Relaxed surfaces of Cs6Ti7Te14 (R-3)

Miller indices refer to the conventional cell with roughly a = 11.0 Å, c = 26.8 Å. A slab's termination, or an adsorbate's site, needn't be the most stable one. Unless it was free, the lattice is the bulk crystal's, which may come from another functional.

A (10-11) slab (12 Cs, 28 Te and 14 Ti atoms, net moment 12 μB), relaxed in r2SCAN with the first 24 atoms held:
54
Lattice="10.8945 0 0 -5.4472 9.4945 0 0 0 33.0194" pbc="T T F"
Cs 4.719 4.53 12.828
Te -3.873 7.469 13.217
Ti -1.524 9.097 13.253
Te 6.229 1.206 13.492
Cs 8.461 4.104 14.077
Te 0 6.992 14.492
Ti 2.379 8.607 14.649
Te 10.137 0.806 14.711
Cs 1.706 3.687 15.266
Te 3.957 6.586 15.814
Te 3.175 0.351 15.927
Ti -4.593 8.251 15.879
Te -3.175 6.137 17.092
Ti -0.854 7.732 17.14
Te 1.49 9.397 17.205
Cs 9.189 2.801 17.753
Te 0.758 5.682 18.308
Ti 3.069 7.376 18.37
Te 5.447 8.991 18.527
Cs 2.434 2.384 18.943
Te 4.665 5.282 19.527
Ti -3.923 6.886 19.766
Te -1.575 8.513 19.802
Cs 6.175 1.958 20.192
Te 8.065 0.253 7.955
Cs 8.213 4.137 7.98
Te 1.298 2.636 8.173
Cs 3.563 6.109 8.323
Ti 10.33 0.955 9.039
Te 5.166 2.617 9.536
Te -4.448 8.399 9.586
Ti 3.006 0.973 9.905
Te -0.832 8.338 10.544
Ti 6.758 0.595 10.807
Te 9.23 2.171 11.126
Cs 0.682 5.061 11.156
Te 3.019 7.921 11.887
Ti 5.384 9.457 12.059
Te 2.233 1.711 12.318
Te -2.233 4.777 20.701
Ti 0.064 6.526 20.96
Te 2.429 8.062 21.132
Cs -0.682 1.427 21.864
Te 1.664 4.317 21.894
Ti 4.137 5.893 22.212
Te 6.279 7.645 22.476
Ti -3.006 5.515 23.114
Te -0.999 7.584 23.433
Te 5.729 3.871 23.483
Ti 0.564 5.533 23.98
Cs 7.332 0.379 24.697
Te -1.298 3.852 24.846
Cs 2.681 2.351 25.039
Te 2.829 6.235 25.064

A (02-21) slab (18 Cs, 42 Te and 21 Ti atoms, net moment 18 μB), relaxed in r2SCAN:
81
Lattice="10.8945 0 0 -5.4472 18.1909 0 0 0 31.0695" pbc="T T F"
Te 4.523 4.345 8.178
Cs 3.372 8.369 8.205
Cs 3.962 0.703 8.686
Te -1.708 12.512 8.902
Te 8.303 3.252 9.355
Te 0.351 6.122 9.404
Ti 2.525 4.742 9.894
Cs -2.38 8.817 9.871
Te 4.988 14.762 9.993
Te 2.154 11.884 10.057
Ti -3.735 13.334 10.429
Cs 2.62 17.852 10.516
Ti 6.102 4.256 10.606
Te 1.485 2.481 10.815
Ti -0.074 12.979 11.185
Ti -0.85 4.096 11.4
Te 4.166 6.138 11.488
Te 6.145 11.215 11.672
Te -2.085 14.909 11.802
Cs 1.63 8.698 11.892
Ti 3.919 12.98 12.019
Te 5.363 2.165 12.106
Te 7.787 5.671 12.228
Cs -4.66 17.447 12.407
Ti 3.122 3.848 12.817
Te 1.608 14.541 12.77
Te -0.886 11.14 12.913
Te 9.302 2.097 13.372
Te 0.704 5.261 13.536
Ti -3.142 12.824 13.471
Ti 7.018 3.605 14.04
Te 3.167 11.144 14.135
Cs -0.638 17.29 14.142
Te 5.374 14.226 14.224
Cs -1.738 8.046 14.57
Te 2.347 1.902 14.835
Ti 0.804 12.539 14.786
Te 4.632 4.879 14.959
Cs 3.022 17.039 15.346
Ti 0 3.324 15.535
Te 6.976 10.923 15.509
Te -1.528 13.916 15.561
Cs 2.426 7.8 15.723
Te 6.263 1.77 16.11
Te 8.548 4.747 16.234
Ti 4.643 12.3 16.284
Cs -3.709 16.794 16.499
Te 0.073 10.614 16.846
Cs 6.086 7.549 16.927
Te 2.28 13.696 16.934
Ti 3.876 3.044 17.029
Te 10.19 1.387 17.533
Ti -2.306 12.016 17.599
Te 1.592 4.552 17.698
Te 6.333 13.7 18.157
Ti 7.773 2.8 18.253
Te 3.84 10.299 18.3
Cs -0.787 7.393 18.663
Te 3.108 0.978 18.842
Te 5.532 4.483 18.963
Ti 1.528 11.86 19.051
Cs 3.817 16.142 19.177
Te 7.532 9.931 19.268
Te -0.698 13.625 19.398
Te 6.729 0.511 19.582
Ti 0.85 2.553 19.67
Ti 5.521 11.861 19.885
Te 9.409 4.168 20.255
Ti 4.793 2.392 20.464
Cs 2.827 6.987 20.553
Ti -1.712 11.506 20.64
Te 3.294 12.955 21.013
Te 0.459 10.077 21.077
Ti 8.369 1.907 21.175
Cs -3.067 16.022 21.198
Te 10.543 0.527 21.666
Te 2.592 3.397 21.714
Te 7.155 12.328 22.167
Cs 6.933 5.945 22.384
Te 6.371 2.304 22.892
Cs 2.075 16.471 22.864

A (2-1-13) slab (18 Cs, 42 Te and 21 Ti atoms, net moment 18 μB), relaxed in r2SCAN with the first 31 atoms held:
81
Lattice="10.9461 0 0 -5.4215 18.0742 0 0 0 30.1178" pbc="T T F"
Te 6.065 5.103 12.53
Cs 2.349 5.894 12.501
Ti 7.132 7.775 12.619
Te -2.778 10.438 12.844
Cs 0.857 9.518 13.117
Te 4.552 8.86 13.192
Ti 5.576 11.523 13.367
Te 6.601 14.185 13.543
Cs -0.651 13.528 13.618
Te 2.984 12.608 13.89
Ti 4.021 15.27 14.116
Cs -2.143 17.152 14.234
Te 5.088 17.943 14.205
Te 1.482 16.435 14.5
Ti 7.925 1.042 14.689
Te 8.892 3.683 14.845
Cs 1.581 2.969 15.07
Te 5.306 2.084 15.206
Ti 6.282 4.764 15.381
Te 7.409 7.347 15.449
Te 3.743 5.849 15.94
Ti 4.871 8.432 16.008
Te 5.847 11.111 16.183
Cs -1.375 10.226 16.32
Te 2.26 9.512 16.545
Ti 3.227 12.153 16.701
Te 4.249 14.835 16.889
Te 0.643 13.326 17.185
Cs -3.073 14.118 17.155
Ti 1.71 15.999 17.273
Te 8.168 0.588 17.499
Cs 5.038 5.463 8.081
Te 2.697 2.649 8.213
Cs 6.475 1.036 8.271
Te 10.122 0.873 8.626
Te 0.946 6.058 8.894
Ti 0.327 3.278 9.144
Te 8.582 4.45 9.21
Cs 3.26 9.079 9.384
Te -0.605 9.704 9.468
Cs 1.49 13.091 9.605
Te 6.948 8.206 9.763
Ti -1.428 7.027 9.864
Te -2.283 13.419 9.893
Ti -3.062 10.838 10.282
Te 5.293 11.977 10.465
Te -3.464 17.013 10.731
Ti 6.323 14.614 10.968
Te 3.763 15.632 11.148
Ti 10.404 0.042 11.247
Cs 4.106 1.956 11.545
Te 0.365 2.805 11.734
Te 7.761 1.251 11.854
Ti 8.574 3.896 12.079
Te -1.255 6.575 12.46
Te -0.949 17.131 17.737
Ti 5.668 1.662 18.02
Cs -0.816 3.595 18.222
Te 6.616 4.358 18.262
Te 2.969 2.797 18.506
Cs -4.749 17.665 18.508
Ti 4.144 5.564 18.732
Cs 8.638 7.42 18.999
Te 5.005 8.235 19.012
Ti 2.438 9.507 19.168
Te 1.455 6.701 19.394
Te 3.573 11.966 19.598
Ti 0.964 12.875 19.741
Te -0.029 10.336 20.131
Te 1.976 15.514 20.157
Ti -0.557 16.694 20.349
Ti 2.087 4.406 20.519
Te -1.337 14.062 20.743
Cs 7.076 11.264 20.791
Te 6.097 1.074 20.874
Ti 3.481 1.935 21.113
Te 4.343 4.732 21.685
Te -2.755 17.476 21.771
Te 0.555 2.768 21.866
Cs 7.893 4.053 22.081
Cs 4.262 17.478 22.411

A (0001) slab (12 Cs, 28 Te and 14 Ti atoms, net moment 12 μB), relaxed in r2SCAN:
54
Lattice="10.8945 0 0 -5.4472 9.4349 0 0 0 34.2853" pbc="T T F"
Cs -0.91 3.576 8.47
Cs 2.805 6.858 8.47
Cs -1.895 8.435 8.47
Te 0 6.29 10.946
Te 4.667 1.005 11.097
Te 0.878 2.161 11.14
Te 7.69 3.539 11.097
Te 3.984 4.891 11.097
Te -4.015 7.595 11.14
Te 3.137 9.115 11.14
Ti 1.663 4.511 12.59
Ti -2.372 5.739 12.59
Ti 0.709 8.62 12.59
Ti 2.453 0.251 12.698
Ti 9.45 1.999 12.698
Ti 4.438 7.185 12.698
Ti 5.447 3.145 12.801
Te 0 0 14.238
Te -0.724 4.16 14.239
Te 2.206 6.727 14.239
Te -1.482 7.982 14.239
Te 7.077 1.367 14.254
Te 3.093 2.623 14.254
Te 6.172 5.445 14.254
Cs 4.749 0.765 17.133
Cs 7.857 3.73 17.133
Cs 3.736 4.939 17.133
Cs 0.698 2.379 17.152
Cs -3.736 7.641 17.152
Cs 3.038 8.85 17.152
Te 2.354 0.522 20.031
Te 9.265 1.778 20.031
Te 5.447 3.145 20.047
Te 1.482 4.598 20.047
Te -2.206 5.852 20.047
Te 4.722 7.135 20.031
Te 0.724 8.42 20.047
Ti 0 0 21.485
Ti 6.891 1.146 21.587
Ti 2.994 2.894 21.587
Ti 6.456 5.395 21.587
Ti -0.709 3.96 21.695
Ti 2.372 6.84 21.695
Ti -1.663 8.069 21.695
Te 4.57 0.984 23.145
Te 7.757 3.465 23.145
Te 4.015 4.985 23.145
Te 0.78 2.14 23.188
Te -3.984 7.689 23.188
Te 3.204 9.041 23.188
Te 0 6.29 23.339
Cs 1.895 4.145 25.815
Cs -2.805 5.722 25.815
Cs 0.91 9.004 25.815
